Relaxed structures from a DFT study of the etch step (*O)2SiF2 + HF(g) + HF(g) → (*O)SiF3 + *OH + HF(g) (HF breaking the Si-O back bond, with a second HF as the proton's relay; once the site has reacted with 1 HF) on amorphous SiO2 with 4.1 OH per nm²

They can include metastable forms and reference structures, such as a clean host or a free molecule. Learned potentials proposed many of the starting structures, and made any amorphous part.

A slab (F4H14O59Si29), relaxed in r2SCAN+rVV10 with the first 34 atoms held:
106
Lattice="12.0481 0 0 -0.1842 12.0409 0 0 0 27.5" pbc="T T F"
H 6.495 8.504 6
H 1.397 2.37 6.221
H 5.891 4.253 6.189
H 11.44 11.547 6.235
O 0.269 11.591 6.618
O 0.771 2.226 6.933
O 8.161 3.645 7.092
H 10.633 4.226 7.212
Si 6.606 3.958 7.436
Si 6.571 8.685 7.449
Si 0.771 0.764 7.654
O 7.192 10.182 7.743
H 2.94 4.14 7.884
Si 9.444 3.98 8.027
O 5.941 2.668 8.148
O 7.549 7.546 8.092
O 5.076 8.57 8.086
O 2.237 0.405 8.21
O 6.488 5.182 8.481
O 9.145 0.083 8.704
O 11.695 0.874 8.784
O 9.067 5.368 8.81
O 3.884 10.753 8.875
O 9.703 2.679 8.951
Si 7.654 6.183 8.968
Si 7.948 10.878 9
Si 3.326 0.06 9.347
Si 10.2 1.178 9.301
Si 4.285 9.267 9.312
O 8.806 9.659 9.647
O 2.968 8.441 9.835
O 6.863 11.426 10.101
O 5.329 9.28 10.562
O 2.308 11.819 10.685
Si 2.987 4.286 9.337
O 2.911 5.875 9.508
O 4.46 1.172 9.656
Si 5.348 2.524 9.659
O 4.376 3.766 9.973
O 1.806 3.542 10.162
O 7.37 6.451 10.538
Si 2.905 7.032 10.604
O 6.505 2.623 10.794
O 10.289 1.042 10.902
Si 9.187 9.509 11.213
O 1.535 6.954 11.432
O 11.696 3.169 11.471
O 4.254 6.985 11.51
O 10.645 10.105 11.467
O 9.008 3.167 11.725
Si 1.249 3.269 11.662
O 9.093 7.977 11.717
Si 7.072 11.486 11.712
Si 10.398 2.325 11.892
Si 5.037 8.363 11.905
Si 7.574 2.443 11.996
Si 7.745 7.082 11.973
Si 1.995 0.26 12.145
O 7.904 0.863 12.073
O 8.126 10.336 12.104
O 1.939 1.898 12.241
H 10.796 6.708 12.238
O 11.331 5.93 12.445
O 0.316 11.787 12.408
O 6.485 7.967 12.505
O 1.502 4.575 12.628
Si 0.888 6.095 12.64
O 5.816 11.313 12.725
Si 11.329 10.642 12.828
O 4.005 9.153 12.859
O 8.145 6.008 13.089
O 2.735 11.524 13.231
O 10.646 1.86 13.406
O -0.031 9.307 13.422
O 7.086 2.832 13.487
H 10.514 4.587 13.937
Si 3.31 10.162 13.918
O 10.263 11.305 13.863
O 1.199 6.968 13.975
Si 5.823 11.365 14.373
Si 10.203 0.755 14.497
Si 0.843 8.468 14.497
O 9.803 4.524 14.586
Si 8.823 5.811 14.556
O 2.186 9.339 14.747
O 8.639 0.996 14.823
H 7.961 10.677 14.826
O 6.099 0.834 14.891
Si 7.295 1.939 14.855
O 9.667 7.175 14.901
O 4.484 10.656 14.915
O 7.039 10.425 14.962
F 5.456 6.933 15.408
H 6.823 5.944 15.575
O 7.688 5.495 15.663
O 11.127 0.823 15.814
O -0.096 8.296 15.806
H 5.827 7.655 15.924
H 6.845 9.394 16.002
H 7.407 3.817 16.065
Si 10.379 8.039 16.058
F 9.64 9.432 16.122
O 7.245 2.856 16.153
H 11 1.544 16.433
F 6.661 8.669 16.634
F 10.218 7.344 17.451

A slab (F4H14O59Si29), relaxed in r2SCAN+rVV10 with the first 34 atoms held:
106
Lattice="12.0481 0 0 -0.1842 12.0409 0 0 0 27.5" pbc="T T F"
H 6.495 8.504 6
H 1.397 2.37 6.221
H 5.891 4.253 6.189
H 11.44 11.547 6.235
O 0.269 11.591 6.618
O 0.771 2.226 6.933
O 8.161 3.645 7.092
H 10.633 4.226 7.212
Si 6.606 3.958 7.436
Si 6.571 8.685 7.449
Si 0.771 0.764 7.654
O 7.192 10.182 7.743
H 2.94 4.14 7.884
Si 9.444 3.98 8.027
O 5.941 2.668 8.148
O 7.549 7.546 8.092
O 5.076 8.57 8.086
O 2.237 0.405 8.21
O 6.488 5.182 8.481
O 9.145 0.083 8.704
O 11.695 0.874 8.784
O 9.067 5.368 8.81
O 3.884 10.753 8.875
O 9.703 2.679 8.951
Si 7.654 6.183 8.968
Si 7.948 10.878 9
Si 3.326 0.06 9.347
Si 10.2 1.178 9.301
Si 4.285 9.267 9.312
O 8.806 9.659 9.647
O 2.968 8.441 9.835
O 6.863 11.426 10.101
O 5.329 9.28 10.562
O 2.308 11.819 10.685
Si 2.984 4.288 9.336
O 2.912 5.877 9.507
O 4.46 1.172 9.655
Si 5.345 2.524 9.659
O 4.372 3.764 9.974
O 1.798 3.55 10.159
O 7.37 6.449 10.541
Si 2.904 7.033 10.604
O 6.502 2.621 10.796
O 10.288 1.042 10.902
Si 9.188 9.506 11.212
O 1.532 6.955 11.431
O 11.687 3.175 11.468
O 4.25 6.985 11.512
O 10.646 10.102 11.462
O 9.002 3.166 11.728
Si 1.24 3.276 11.658
O 9.088 7.976 11.719
Si 7.076 11.483 11.712
Si 10.394 2.325 11.89
Si 5.021 8.367 11.906
Si 7.57 2.439 11.997
Si 7.734 7.09 11.977
Si 1.994 0.267 12.143
O 7.907 0.861 12.072
O 8.13 10.335 12.104
O 1.927 1.904 12.234
H 10.799 6.719 12.209
O 11.326 5.938 12.427
O 0.318 11.781 12.405
O 6.476 7.983 12.506
O 1.491 4.578 12.628
Si 0.883 6.099 12.637
O 5.826 11.312 12.733
O 3.969 9.208 12.792
Si 11.33 10.638 12.823
O 8.13 6.03 13.112
O 2.736 11.559 13.245
O 10.643 1.86 13.404
O -0.044 9.3 13.422
O 7.08 2.816 13.492
H 10.48 4.576 13.836
Si 3.302 10.175 13.898
O 10.266 11.303 13.86
O 1.184 6.969 13.976
Si 5.828 11.346 14.378
Si 10.21 0.751 14.494
O 9.822 4.54 14.542
Si 8.866 5.841 14.549
Si 0.849 8.472 14.491
F 4.557 7.147 14.67
O 2.18 9.357 14.73
O 8.648 0.991 14.835
O 6.118 0.807 14.915
Si 7.299 1.928 14.858
O 9.711 7.209 14.868
O 4.487 10.632 14.902
H 7.956 10.668 14.918
O 7.034 10.385 14.973
H 5.304 7.525 15.1
H 6.85 9.04 15.451
O 7.799 5.528 15.733
O 11.14 0.82 15.808
F 6.675 8.11 15.759
O -0.072 8.321 15.82
H 7.24 6.264 16.009
Si 10.405 8.057 16.048
H 7.382 3.816 16.068
F 9.646 9.439 16.135
O 7.242 2.856 16.151
H 11.031 1.555 16.413
F 10.216 7.339 17.428

A slab (F4H14O59Si29), relaxed in r2SCAN+rVV10 with the first 34 atoms held:
106
Lattice="12.0481 0 0 -0.1842 12.0409 0 0 0 27.5" pbc="T T F"
H 6.495 8.504 6
H 1.397 2.37 6.221
H 5.891 4.253 6.189
H 11.44 11.547 6.235
O 0.269 11.591 6.618
O 0.771 2.226 6.933
O 8.161 3.645 7.092
H 10.633 4.226 7.212
Si 6.606 3.958 7.436
Si 6.571 8.685 7.449
Si 0.771 0.764 7.654
O 7.192 10.182 7.743
H 2.94 4.14 7.884
Si 9.444 3.98 8.027
O 5.941 2.668 8.148
O 7.549 7.546 8.092
O 5.076 8.57 8.086
O 2.237 0.405 8.21
O 6.488 5.182 8.481
O 9.145 0.083 8.704
O 11.695 0.874 8.784
O 9.067 5.368 8.81
O 3.884 10.753 8.875
O 9.703 2.679 8.951
Si 7.654 6.183 8.968
Si 7.948 10.878 9
Si 3.326 0.06 9.347
Si 10.2 1.178 9.301
Si 4.285 9.267 9.312
O 8.806 9.659 9.647
O 2.968 8.441 9.835
O 6.863 11.426 10.101
O 5.329 9.28 10.562
O 2.308 11.819 10.685
Si 2.98 4.281 9.339
O 2.898 5.87 9.516
O 4.46 1.171 9.655
Si 5.347 2.524 9.66
O 4.372 3.763 9.974
O 1.798 3.534 10.161
O 7.38 6.44 10.545
Si 2.913 7.032 10.604
O 6.502 2.622 10.8
O 10.289 1.034 10.899
Si 9.178 9.503 11.215
O 11.689 3.162 11.488
O 1.557 6.976 11.452
O 4.268 6.981 11.502
O 10.635 10.099 11.466
O 9.009 3.159 11.724
Si 1.242 3.265 11.663
O 9.093 7.971 11.721
Si 7.066 11.485 11.712
Si 10.393 2.308 11.9
Si 5.043 8.361 11.901
Si 7.575 2.438 11.999
Si 7.748 7.071 11.987
Si 1.982 0.257 12.141
O 7.906 0.858 12.071
O 8.111 10.327 12.105
O 1.933 1.895 12.243
H 10.81 6.736 12.155
O 11.334 5.95 12.362
O 0.299 11.788 12.397
O 6.487 7.963 12.504
O 1.494 4.579 12.618
Si 0.884 6.099 12.629
O 5.801 11.328 12.717
Si 11.328 10.63 12.823
O 4.014 9.147 12.861
O 8.142 6.018 13.126
O 2.712 11.509 13.223
O 10.634 1.822 13.406
O -0.015 9.298 13.401
O 7.101 2.824 13.495
H 10.521 4.684 13.663
Si 3.302 10.156 13.91
O 10.267 11.269 13.879
O 1.159 6.95 13.985
O 9.935 4.569 14.424
Si 5.801 11.378 14.366
Si 10.199 0.723 14.502
Si 0.839 8.464 14.492
Si 8.903 5.807 14.553
O 2.193 9.315 14.738
O 8.632 0.957 14.823
O 6.093 0.839 14.896
Si 7.305 1.924 14.86
O 9.685 7.201 14.926
H 7.923 10.633 14.883
O 4.458 10.68 14.907
O 6.989 10.404 14.954
H 6.582 9.06 15.35
F 6.226 8.181 15.61
O 7.862 5.406 15.72
O 11.123 0.797 15.819
O -0.083 8.336 15.814
H 7.454 3.797 16.063
Si 10.416 8.004 16.115
O 7.276 2.838 16.158
F 9.63 9.358 16.304
H 11.016 1.535 16.422
H 7.711 6.016 16.47
H 6.857 7.705 16.884
F 7.398 7.246 17.529
F 10.352 7.197 17.454

A slab (F4H14O59Si29), relaxed in r2SCAN+rVV10 with the first 34 atoms held:
106
Lattice="12.0481 0 0 -0.1842 12.0409 0 0 0 27.5" pbc="T T F"
H 6.495 8.504 6
H 1.397 2.37 6.221
H 5.891 4.253 6.189
H 11.44 11.547 6.235
O 0.269 11.591 6.618
O 0.771 2.226 6.933
O 8.161 3.645 7.092
H 10.633 4.226 7.212
Si 6.606 3.958 7.436
Si 6.571 8.685 7.449
Si 0.771 0.764 7.654
O 7.192 10.182 7.743
H 2.94 4.14 7.884
Si 9.444 3.98 8.027
O 5.941 2.668 8.148
O 7.549 7.546 8.092
O 5.076 8.57 8.086
O 2.237 0.405 8.21
O 6.488 5.182 8.481
O 9.145 0.083 8.704
O 11.695 0.874 8.784
O 9.067 5.368 8.81
O 3.884 10.753 8.875
O 9.703 2.679 8.951
Si 7.654 6.183 8.968
Si 7.948 10.878 9
Si 3.326 0.06 9.347
Si 10.2 1.178 9.301
Si 4.285 9.267 9.312
O 8.806 9.659 9.647
O 2.968 8.441 9.835
O 6.863 11.426 10.101
O 5.329 9.28 10.562
O 2.308 11.819 10.685
Si 2.992 4.286 9.335
O 2.918 5.876 9.508
O 4.457 1.173 9.653
Si 5.348 2.522 9.66
O 4.381 3.767 9.973
O 1.81 3.542 10.154
O 7.367 6.444 10.539
Si 2.896 7.032 10.602
O 6.5 2.61 10.8
O 10.288 1.051 10.903
Si 9.183 9.511 11.214
O 11.686 3.19 11.432
O 1.516 6.955 11.415
O 4.239 6.989 11.521
O 10.641 10.099 11.488
Si 1.235 3.276 11.648
O 8.991 3.174 11.715
O 9.089 7.975 11.714
Si 7.061 11.482 11.719
Si 10.392 2.35 11.875
Si 5.032 8.367 11.903
Si 7.569 2.432 12.003
Si 7.746 7.08 11.967
Si 1.987 0.263 12.143
O 7.909 0.855 12.083
O 8.114 10.326 12.099
O 1.914 1.901 12.232
H 10.79 6.729 12.219
O 0.313 11.778 12.421
O 11.312 5.952 12.457
O 6.471 7.937 12.515
O 1.491 4.582 12.613
Si 0.869 6.097 12.626
O 5.808 11.309 12.727
O 4.008 9.157 12.862
Si 11.308 10.655 12.851
O 8.164 6.008 13.089
O 2.737 11.54 13.225
O 10.652 1.906 13.392
O 7.085 2.828 13.493
O -0.07 9.32 13.478
Si 3.331 10.191 13.914
O 10.232 11.332 13.869
O 1.213 6.979 13.955
Si 5.878 11.316 14.393
Si 10.236 0.801 14.5
H 10.479 4.296 14.465
Si 0.871 8.477 14.485
Si 8.805 5.831 14.564
O 2.201 9.354 14.733
O 9.584 4.444 14.784
H 7.972 10.598 14.809
O 6.149 0.799 14.9
O 8.691 1.073 14.874
Si 7.301 1.939 14.867
O 9.773 7.123 14.879
O 7.052 10.35 14.935
O 4.491 10.671 14.918
F 0.086 3.587 15.639
H 6.844 6.281 15.588
O 7.621 5.724 15.679
O 11.236 0.89 15.755
O -0.02 8.264 15.836
H 11.6 1.766 15.939
O 7.146 2.883 16.149
H 7.332 3.829 16.071
Si 10.476 7.939 16.066
H -0.061 4.074 16.44
F 9.673 9.25 16.359
F 10.396 7.06 17.4
H 11.179 5.639 17.722
F 11.698 4.857 17.784

A slab (F3H13O59Si29), relaxed in r2SCAN+rVV10 with the first 34 atoms held:
104
Lattice="12.0481 0 0 -0.1842 12.0409 0 0 0 27.5" pbc="T T F"
H 6.495 8.504 6
H 1.397 2.37 6.221
H 5.891 4.253 6.189
H 11.44 11.547 6.235
O 0.269 11.591 6.618
O 0.771 2.226 6.933
O 8.161 3.645 7.092
H 10.633 4.226 7.212
Si 6.606 3.958 7.436
Si 6.571 8.685 7.449
Si 0.771 0.764 7.654
O 7.192 10.182 7.743
H 2.94 4.14 7.884
Si 9.444 3.98 8.027
O 5.941 2.668 8.148
O 7.549 7.546 8.092
O 5.076 8.57 8.086
O 2.237 0.405 8.21
O 6.488 5.182 8.481
O 9.145 0.083 8.704
O 11.695 0.874 8.784
O 9.067 5.368 8.81
O 3.884 10.753 8.875
O 9.703 2.679 8.951
Si 7.654 6.183 8.968
Si 7.948 10.878 9
Si 3.326 0.06 9.347
Si 10.2 1.178 9.301
Si 4.285 9.267 9.312
O 8.806 9.659 9.647
O 2.968 8.441 9.835
O 6.863 11.426 10.101
O 5.329 9.28 10.562
O 2.308 11.819 10.685
Si 2.981 4.285 9.342
O 2.881 5.872 9.529
O 4.454 1.176 9.652
Si 5.345 2.525 9.659
O 4.378 3.772 9.97
O 1.809 3.533 10.171
O 7.317 6.447 10.523
Si 2.897 7.037 10.615
O 6.495 2.607 10.802
O 10.3 1.057 10.905
Si 9.191 9.471 11.213
O 11.672 3.212 11.451
O 1.539 6.982 11.471
O 4.251 6.986 11.513
O 10.664 10.012 11.519
O 8.986 3.169 11.73
Si 1.222 3.28 11.664
O 9.059 7.93 11.695
Si 7.084 11.467 11.717
Si 10.389 2.352 11.888
Si 5.024 8.374 11.896
Si 7.564 2.424 12.002
Si 7.693 7.063 11.959
O 7.915 0.848 12.079
O 8.145 10.32 12.092
Si 1.993 0.25 12.151
O 1.868 1.886 12.244
H 10.817 6.756 12.195
O 0.355 11.679 12.449
O 11.328 5.989 12.49
O 6.465 7.987 12.513
O 1.487 4.588 12.632
Si 0.894 6.116 12.675
O 5.843 11.278 12.739
O 3.984 9.171 12.823
Si 11.316 10.587 12.885
O 7.993 5.956 13.077
O 2.798 11.587 13.229
O 10.649 1.896 13.405
O 7.074 2.796 13.497
O -0.126 9.267 13.597
Si 3.349 10.205 13.893
O 10.245 11.33 13.853
O 1.208 6.972 14.025
H 10.463 5.413 14.064
Si 5.908 11.283 14.397
Si 10.234 0.777 14.493
Si 8.5 6.194 14.619
Si 0.89 8.474 14.571
O 2.215 9.387 14.698
O 9.871 5.375 14.833
H 8.027 8.436 14.847
O 6.164 0.759 14.926
O 8.689 1.04 14.882
Si 7.301 1.913 14.867
O 8.737 7.779 14.892
O 7.125 10.345 14.939
O 4.532 10.616 14.907
H 7.991 10.762 15.008
O 7.361 5.583 15.628
O 11.207 0.83 15.779
H 7.237 3.842 15.972
O 0.21 8.317 16.025
O 7.219 2.881 16.134
H 11.137 1.572 16.382
H 7.216 6.075 16.439
F 10.16 9.824 16.488
Si 11.125 8.729 17.065
F 10.282 7.485 17.5
F 11.789 9.319 18.354

A slab (F3H13O59Si29), relaxed in r2SCAN+rVV10 with the first 34 atoms held:
104
Lattice="12.0481 0 0 -0.1842 12.0409 0 0 0 27.5" pbc="T T F"
H 6.495 8.504 6
H 1.397 2.37 6.221
H 5.891 4.253 6.189
H 11.44 11.547 6.235
O 0.269 11.591 6.618
O 0.771 2.226 6.933
O 8.161 3.645 7.092
H 10.633 4.226 7.212
Si 6.606 3.958 7.436
Si 6.571 8.685 7.449
Si 0.771 0.764 7.654
O 7.192 10.182 7.743
H 2.94 4.14 7.884
Si 9.444 3.98 8.027
O 5.941 2.668 8.148
O 7.549 7.546 8.092
O 5.076 8.57 8.086
O 2.237 0.405 8.21
O 6.488 5.182 8.481
O 9.145 0.083 8.704
O 11.695 0.874 8.784
O 9.067 5.368 8.81
O 3.884 10.753 8.875
O 9.703 2.679 8.951
Si 7.654 6.183 8.968
Si 7.948 10.878 9
Si 3.326 0.06 9.347
Si 10.2 1.178 9.301
Si 4.285 9.267 9.312
O 8.806 9.659 9.647
O 2.968 8.441 9.835
O 6.863 11.426 10.101
O 5.329 9.28 10.562
O 2.308 11.819 10.685
Si 2.981 4.287 9.34
O 2.891 5.876 9.52
O 4.456 1.176 9.652
Si 5.345 2.526 9.66
O 4.375 3.77 9.97
O 1.804 3.542 10.169
O 7.333 6.457 10.525
Si 2.887 7.036 10.611
O 6.495 2.618 10.804
O 10.293 1.05 10.905
Si 9.195 9.493 11.216
O 11.666 3.21 11.447
O 1.515 6.959 11.446
O 4.236 6.986 11.52
O 10.669 10.027 11.529
O 8.987 3.168 11.738
Si 1.219 3.278 11.66
O 9.064 7.956 11.715
Si 7.072 11.477 11.714
Si 10.388 2.342 11.888
Si 5.02 8.372 11.896
Si 7.557 2.436 12.013
Si 7.706 7.083 11.957
O 7.897 0.859 12.091
O 8.144 10.339 12.092
Si 1.995 0.249 12.152
O 1.864 1.885 12.236
H 10.797 6.742 12.29
O 11.32 5.968 12.538
O 6.457 7.964 12.517
O 0.363 11.674 12.47
O 1.482 4.58 12.635
Si 0.888 6.111 12.675
O 5.818 11.279 12.712
O 3.987 9.173 12.824
Si 11.314 10.591 12.907
O 8.058 5.965 13.051
O 2.811 11.598 13.224
O 10.663 1.892 13.402
O 7.07 2.831 13.504
O 11.896 9.267 13.63
Si 3.351 10.212 13.89
O 10.228 11.342 13.855
H 10.372 4.747 13.999
O 1.246 6.979 14.005
Si 5.897 11.288 14.373
Si 10.214 0.789 14.499
Si 8.596 5.861 14.572
Si 0.89 8.473 14.579
O 9.705 4.7 14.698
O 2.211 9.399 14.683
H 8.017 10.641 14.725
O 6.13 0.774 14.872
O 8.674 1.077 14.868
Si 7.271 1.919 14.865
O 7.112 10.366 14.904
O 4.529 10.622 14.908
O 9.16 7.337 15.012
O 7.42 5.445 15.622
O 11.173 0.843 15.795
H 6.804 6.121 15.918
O 0.166 8.32 16.015
H 7.203 3.784 16.079
O 7.134 2.819 16.175
F 9.563 9.626 16.196
H 11.04 1.545 16.434
Si 9.114 8.145 16.398
H 0.478 7.673 16.648
F 7.641 8.131 16.954
F 9.989 7.465 17.507
